Mg4Cr4P4BrCl3 (Imm2)

Mg4Cr4P4BrCl3 was built from MgVPBr (Pmm2; itself a randomly generated crystal) by replacing V by Cr, then replacing 75% of the Br by Cl in an ordered pattern.

The geometry is from PBEsol (VASP, 500 eV cutoff) under symmetry constraints. Values from the machine-learned potential SevenNet-l3i5 follow a separate relaxation.

Computing times, on virtual CPUs of a shared server
Method | k-points | One run
PBEsol (VASP) | 5×5×5 | 3.6 min on 12 CPUs
SevenNet-l3i5 | n/a | under 1 s on 1 CPU
One run is the wall time to compute the 16-atom cell from scratch, at fixed geometry with those k-points, plus any analysis of its bands, orbitals and charges, which differs between methods.

The density of states is a broadened average over interpolated bands, and can be 20% or more from the value at the Fermi level itself. The formation energy's elemental references include the Br2 molecule and orthorhombic P. Bulk Mg4Cr4P4BrCl3 was computed with parallel spins. At its relaxed geometry under PBEsol, one antiparallel start ends about 230 meV per magnetic atom higher, and no other order was tried.

The crystal is orthorhombic (Imm2). Its primitive cell in POSCAR format:
Mg4Cr4P4BrCl3
1.0
0 0 -7.4998
4.4068 5.5021 3.7499
4.4068 -5.5021 -3.7499
Mg P Cr Cl Br
4 4 4 3 1
Direct
0.2352 0.2374 0.7626
0.2344 0.7408 0.2592
0.7396 0.2374 0.7626
0.7472 0.7408 0.2592
0.3387 0.5861 0.9122
0.3387 0.0878 0.4139
0.8352 0.5861 0.9122
0.8352 0.0878 0.4139
0.2086 0.7193 0.802
0.2086 0.198 0.2807
0.7138 0.7134 0.7857
0.7138 0.2143 0.2866
0.8324 0.0824 0.9176
0.8323 0.5823 0.4177
0.3343 0.0843 0.9157
0.3242 0.5742 0.4258

At 0 K, SevenNet-l3i5 finds it unstable, with imaginary vibration at the zone centre (down to 62i cm⁻¹).

Property | Method and value
Formation energy (eV/atom) | PBEsol gives −0.343, SevenNet-l3i5 gives −0.453
Spin moment per atom (μB) | PBEsol gives 1.00
Volume per atom (Å³) | PBEsol gives 22.73, SevenNet-l3i5 gives 23.63
Density of states within 0.4 eV of E_F (states/eV per atom) | PBEsol gives 0.37

It has no band gap in PBEsol, and the states at the Fermi level are mainly Cr d.